Relaxed surfaces of Ag2Al2CGa (P-3m1)

Miller indices refer to the conventional cell with roughly a = 3.0 Å, c = 22.0 Å. A slab's termination, or an adsorbate's site, needn't be the most stable one. Unless it was free, the lattice is the bulk crystal's, which may come from another functional.

A (01-15) slab (16 Ag, 16 Al, 8 C and 8 Ga atoms), relaxed in RPBE:
48
Lattice="3.1007 0 0 -1.5504 26.1477 0 0 0 22.4225" pbc="T T F"
Al 0 12.537 7.309
Ga 1.55 10.115 7.358
C 1.55 13.802 7.419
Ag 1.55 17.501 7.422
Al 0 15.174 7.642
Ga 0 7.871 7.767
Al 1.55 2.817 7.88
Ag 1.55 20.651 7.872
C 0 4.105 7.965
Al 1.55 5.453 8.194
Ag 1.55 23.658 8.157
Ag 0 0.539 8.294
Al 1.55 13.824 9.529
Ag 0 18.861 9.625
C 0 15.174 9.772
Ga 0 11.487 9.925
Ag 0 21.975 9.976
Al 0 4.125 10.102
Ga 1.55 9.167 10.095
Al 1.55 16.541 10.05
Ag 0 24.966 10.244
C 1.55 5.507 10.28
Ag 1.55 1.793 10.595
Al 0 6.857 10.558
Ag 1.55 20.218 11.828
Al 0 15.154 11.865
C 1.55 16.504 12.142
Ag 1.55 23.192 12.178
Ga 1.55 12.844 12.327
Al 0 17.886 12.32
Ag 0 0.036 12.446
Al 1.55 5.47 12.372
Ga 0 10.524 12.497
C 0 6.837 12.65
Ag 0 3.15 12.798
Al 1.55 8.187 12.894
Ag 0 21.472 14.129
Al 1.55 16.559 14.228
Ag 0 24.501 14.266
C 0 17.906 14.458
Al 1.55 19.194 14.543
Ag 1.55 1.36 14.55
Ga 0 14.14 14.655
Al 0 6.837 14.781
Ag 1.55 4.51 15
C 1.55 8.209 15.004
Al 0 9.474 15.114
Ga 1.55 11.896 15.064

A (01-15) slab with O added as an adsorbate (32 Ag, 32 Al, 16 C, 16 Ga and 1 O atoms), relaxed in RPBE with the first 48 atoms held:
97
Lattice="6.2015 0 0 -1.5504 26.1477 0 0 0 22.4225" pbc="T T F"
Ga 1.55 10.115 6.108
Ga 4.651 10.115 6.108
Al 0 12.537 6.059
Al 3.101 12.537 6.059
C 1.55 13.802 6.169
C 4.651 13.802 6.169
Ag 1.55 17.501 6.172
Ag 4.651 17.501 6.172
Al 0 15.174 6.392
Al 3.101 15.174 6.392
Ga 0 7.871 6.517
Ga 3.101 7.871 6.517
Al 1.55 2.817 6.63
Al 4.651 2.817 6.63
Ag 1.55 20.651 6.622
Ag 4.651 20.651 6.622
C 0 4.105 6.715
C 3.101 4.105 6.715
Al 1.55 5.453 6.944
Al 4.651 5.453 6.944
Ag 1.55 23.658 6.907
Ag 4.651 23.658 6.907
Ag 0 0.539 7.044
Ag 3.101 0.539 7.044
Al 1.55 13.824 8.279
Al 4.651 13.824 8.279
Ag 0 18.861 8.375
Ag 3.101 18.861 8.375
C 0 15.174 8.522
C 3.101 15.174 8.522
Ga 0 11.487 8.675
Ga 3.101 11.487 8.675
Ag 0 21.975 8.726
Ag 3.101 21.975 8.726
Ga 1.55 9.167 8.845
Ga 4.651 9.167 8.845
Al 1.55 16.541 8.8
Al 4.651 16.541 8.8
Al 0 4.125 8.852
Al 3.101 4.125 8.852
C 1.55 5.507 9.03
C 4.651 5.507 9.03
Ag 0 24.966 8.994
Ag 3.101 24.966 8.994
Ag 1.55 1.793 9.345
Ag 4.651 1.793 9.345
Al 0 6.857 9.308
Al 3.101 6.857 9.308
Ag 1.551 20.238 10.543
Ag 4.651 20.244 10.545
Al 3.11 15.15 10.626
Al -0.006 15.15 10.627
C 1.552 16.484 10.935
C 4.653 16.525 10.876
Ag 1.552 23.225 10.912
Ag 4.653 23.229 10.909
Ga 1.557 12.795 11.023
Ga 4.659 12.784 11.03
Al 0.013 17.894 11.03
Al 3.093 17.893 11.031
Al 1.55 5.471 11.122
Al 4.653 5.471 11.12
Ag 3.103 0.05 11.198
Ag 0.001 0.05 11.197
Ga -0.002 10.49 11.217
Ga 3.116 10.495 11.217
C -0.001 6.827 11.395
C 3.101 6.828 11.394
Ag 0.009 3.147 11.545
Ag 3.113 3.146 11.545
Al 1.55 8.186 11.639
Al 4.651 8.192 11.635
Al 4.656 16.62 12.946
Ag -0.008 21.544 12.852
Ag 3.113 21.539 12.851
Al 1.553 16.709 13.036
Ag 0.002 24.53 13.023
Ag 3.101 24.529 13.024
C -0.008 17.996 13.162
C 3.116 17.992 13.164
Al 1.555 19.295 13.228
Al 4.654 19.271 13.241
Ag 1.557 1.38 13.309
Ag 4.658 1.384 13.309
Al -0.005 6.828 13.522
Al 3.106 6.828 13.522
Ga -0.068 14.13 13.472
Ga 3.167 14.122 13.468
Ag 1.558 4.505 13.747
Ag 4.659 4.511 13.749
C 4.651 8.208 13.742
Ga 1.538 11.83 13.74
C 1.55 8.189 13.751
Ga 4.642 11.853 13.839
Al 0.006 9.458 13.853
Al 3.094 9.458 13.852
O 1.556 15.215 14.005

A (01-15) slab with O added as an adsorbate (32 Ag, 32 Al, 16 C, 16 Ga and 1 O atoms), relaxed in RPBE with the first 48 atoms held:
97
Lattice="6.2015 0 0 -1.5504 26.1477 0 0 0 22.4225" pbc="T T F"
Ga 1.55 10.115 6.108
Ga 4.651 10.115 6.108
Al 0 12.537 6.059
Al 3.101 12.537 6.059
C 1.55 13.802 6.169
C 4.651 13.802 6.169
Ag 1.55 17.501 6.172
Ag 4.651 17.501 6.172
Al 0 15.174 6.392
Al 3.101 15.174 6.392
Ga 0 7.871 6.517
Ga 3.101 7.871 6.517
Al 1.55 2.817 6.63
Al 4.651 2.817 6.63
Ag 1.55 20.651 6.622
Ag 4.651 20.651 6.622
C 0 4.105 6.715
C 3.101 4.105 6.715
Al 1.55 5.453 6.944
Al 4.651 5.453 6.944
Ag 1.55 23.658 6.907
Ag 4.651 23.658 6.907
Ag 0 0.539 7.044
Ag 3.101 0.539 7.044
Al 1.55 13.824 8.279
Al 4.651 13.824 8.279
Ag 0 18.861 8.375
Ag 3.101 18.861 8.375
C 0 15.174 8.522
C 3.101 15.174 8.522
Ga 0 11.487 8.675
Ga 3.101 11.487 8.675
Ag 0 21.975 8.726
Ag 3.101 21.975 8.726
Ga 1.55 9.167 8.845
Ga 4.651 9.167 8.845
Al 1.55 16.541 8.8
Al 4.651 16.541 8.8
Al 0 4.125 8.852
Al 3.101 4.125 8.852
C 1.55 5.507 9.03
C 4.651 5.507 9.03
Ag 0 24.966 8.994
Ag 3.101 24.966 8.994
Ag 1.55 1.793 9.345
Ag 4.651 1.793 9.345
Al 0 6.857 9.308
Al 3.101 6.857 9.308
Al 0.001 15.143 10.616
Al 3.102 15.138 10.604
Ag 1.553 20.23 10.559
Ag 4.653 20.231 10.56
C 1.551 16.492 10.904
C 4.653 16.49 10.906
Ag 1.551 23.214 10.913
Ag 4.653 23.215 10.913
Al 0 17.889 11.042
Al 3.103 17.885 11.045
Al 1.556 5.469 11.117
Al 4.645 5.469 11.117
Ga 1.576 12.8 11.091
Ga 4.673 12.81 11.123
Ag 0.002 0.039 11.195
Ag 3.103 0.042 11.193
Ga 0.021 10.487 11.229
Ga 3.124 10.466 11.193
C 0 6.827 11.391
C 3.1 6.835 11.399
Ag 0.01 3.136 11.529
Ag 3.111 3.137 11.532
Al 1.542 8.189 11.677
Al 4.661 8.188 11.677
Ag -0.001 21.521 12.867
Ag 3.099 21.522 12.869
Al 1.549 16.651 12.993
Al 4.657 16.65 12.996
Ag 0.002 24.519 13.022
Ag 3.102 24.517 13.022
C 0.003 17.962 13.19
C 3.103 17.961 13.187
Al 4.652 19.26 13.247
Ag 1.557 1.369 13.302
Ag 4.659 1.369 13.305
Al 1.554 19.261 13.251
Al 0.002 6.746 13.487
Al 3.101 6.767 13.525
Ga 1.699 14.158 13.57
Ga 4.518 14.165 13.611
Ag 1.557 4.462 13.735
Ag 4.653 4.464 13.737
C 1.555 8.148 13.779
C 4.649 8.147 13.779
Al 3.103 9.376 13.915
Ga 3.111 11.977 13.861
Al 0.001 9.248 14.234
Ga 0.012 12.402 14.388
O -0.002 10.731 15.116

A (01-15) slab (32 Ag, 32 Al, 16 C and 16 Ga atoms), relaxed in RPBE with the first 48 atoms held:
96
Lattice="6.2015 0 0 -1.5504 26.1477 0 0 0 22.4225" pbc="T T F"
Ga 1.55 10.115 6.108
Ga 4.651 10.115 6.108
Al 0 12.537 6.059
Al 3.101 12.537 6.059
C 1.55 13.802 6.169
C 4.651 13.802 6.169
Ag 1.55 17.501 6.172
Ag 4.651 17.501 6.172
Al 0 15.174 6.392
Al 3.101 15.174 6.392
Ga 0 7.871 6.517
Ga 3.101 7.871 6.517
Al 1.55 2.817 6.63
Al 4.651 2.817 6.63
Ag 1.55 20.651 6.622
Ag 4.651 20.651 6.622
C 0 4.105 6.715
C 3.101 4.105 6.715
Al 1.55 5.453 6.944
Al 4.651 5.453 6.944
Ag 1.55 23.658 6.907
Ag 4.651 23.658 6.907
Ag 0 0.539 7.044
Ag 3.101 0.539 7.044
Al 1.55 13.824 8.279
Al 4.651 13.824 8.279
Ag 0 18.861 8.375
Ag 3.101 18.861 8.375
C 0 15.174 8.522
C 3.101 15.174 8.522
Ga 0 11.487 8.675
Ga 3.101 11.487 8.675
Ag 0 21.975 8.726
Ag 3.101 21.975 8.726
Ga 1.55 9.167 8.845
Ga 4.651 9.167 8.845
Al 1.55 16.541 8.8
Al 4.651 16.541 8.8
Al 0 4.125 8.852
Al 3.101 4.125 8.852
C 1.55 5.507 9.03
C 4.651 5.507 9.03
Ag 0 24.966 8.994
Ag 3.101 24.966 8.994
Ag 1.55 1.793 9.345
Ag 4.651 1.793 9.345
Al 0 6.857 9.308
Al 3.101 6.857 9.308
Al 0.002 15.137 10.608
Al 3.102 15.135 10.606
Ag 1.553 20.219 10.563
Ag 4.653 20.219 10.563
C 1.553 16.48 10.912
C 4.653 16.48 10.912
Ag 1.552 23.211 10.915
Ag 4.653 23.211 10.915
Al 1.554 5.476 11.126
Al 4.654 5.476 11.126
Ga 1.577 12.81 11.113
Ga 4.673 12.812 11.119
Al 0.003 17.876 11.055
Al 3.104 17.875 11.055
Ag 0.002 0.043 11.195
Ag 3.103 0.044 11.195
Ga 0.024 10.49 11.179
Ga 3.124 10.487 11.175
C 0.003 6.841 11.395
C 3.104 6.841 11.395
Ag 0.013 3.152 11.545
Ag 3.114 3.154 11.547
Al 1.555 8.202 11.638
Al 4.656 8.202 11.637
Ag 0 21.506 12.865
Ag 3.1 21.506 12.865
Al 1.558 16.619 13.008
Al 4.657 16.62 13.007
Ag 0.002 24.516 13.016
Ag 3.102 24.516 13.016
C 0.008 17.938 13.198
C 3.108 17.94 13.197
Ag 1.56 1.379 13.301
Ag 4.662 1.379 13.301
Al 1.557 19.236 13.258
Al 4.659 19.236 13.258
Al 0.007 6.838 13.519
Al 3.107 6.839 13.52
C 1.558 8.233 13.742
C 4.659 8.232 13.742
Ga 1.577 14.118 13.667
Ga 4.684 14.12 13.674
Ag 1.56 4.53 13.755
Ag 4.662 4.53 13.755
Al 0.008 9.451 13.901
Al 3.109 9.455 13.89
Ga 0.028 12.033 13.982
Ga 3.13 12.035 13.953
